Relaxed crystal structures

AlOCl (Pca21), relaxed in r2SCAN+D4:
{"group": "Pca2_1", "cell": {"a": 5.499, "b": 8.221, "c": 4.923}, "sites": [["Al", "4a", 0.0887, 0.0974, 0], ["O", "4a", 0.1271, 0.0396, 0.3468], ["Cl", "4a", 0.0051, 0.6663, 0.3988]]}

AlOI (Pca21), relaxed in r2SCAN+D4:
{"group": "Pca2_1", "cell": {"a": 5.773, "b": 9.391, "c": 5.048}, "sites": [["Al", "4a", 0.0976, 0.0786, 0], ["O", "4a", 0.1297, 0.0276, 0.3435], ["I", "4a", 0.0023, 0.6729, 0.4016]]}

ZrOS (R-3m), relaxed in r2SCAN+D4:
{"group": "R-3m", "cell": {"a": 3.618, "c": 26.989}, "sites": [["Zr", "6c", 0, 0, 0.1129], ["O", "6c", 0, 0, 0.1936], ["S", "6c", 0, 0, 0.3909]]}

GaOI (Pca21), relaxed in r2SCAN+D4:
{"group": "Pca2_1", "cell": {"a": 5.907, "b": 9.428, "c": 5.182}, "sites": [["Ga", "4a", 0.0916, 0.0869, 0], ["O", "4a", 0.1315, 0.03, 0.3438], ["I", "4a", 0.0029, 0.6646, 0.4049]]}

GeOS (Pmc21), relaxed in r2SCAN+D4:
{"group": "Pmc2_1", "cell": {"a": 3.412, "b": 7.596, "c": 4.915}, "sites": [["Ge", "2a", 0, 0.1328, 0.912], ["O", "2a", 0, 0.0772, 0.2598], ["S", "2b", 0.5, 0.303, 0.8064]]}

GeO2 (P3121), relaxed in r2SCAN+D4:
{"group": "P3_121", "cell": {"a": 4.947, "c": 5.656}, "sites": [["Ge", "3a", 0.4485, 0, "1/3"], ["O", "6c", 0.3938, 0.3064, 0.2452]]}

UOI (P4/nmm), relaxed in r2SCAN+D4:
{"group": "P4/nmm", "origin": 2, "cell": {"a": 4.045, "c": 9.289}, "sites": [["U", "2c", 0.25, 0.25, 0.1329], ["O", "2a", 0.75, 0.25, 0], ["I", "2c", 0.25, 0.25, 0.6724]]}

GaOI (P4/nmm), relaxed in r2SCAN+D4:
{"group": "P4/nmm", "origin": 2, "cell": {"a": 3.737, "c": 9.561}, "sites": [["Ga", "2c", 0.25, 0.25, 0.0818], ["O", "2a", 0.75, 0.25, 0], ["I", "2c", 0.25, 0.25, 0.338]]}

SiOS (Cmc21), relaxed in r2SCAN+D4:
{"group": "Cmc2_1", "cell": {"a": 3.287, "b": 13.568, "c": 4.923}, "sites": [["Si", "4a", 0, 0.0686, 0.939], ["O", "4a", 0, 0.0297, 0.2503], ["S", "4a", 0, 0.6626, 0.8578]]}
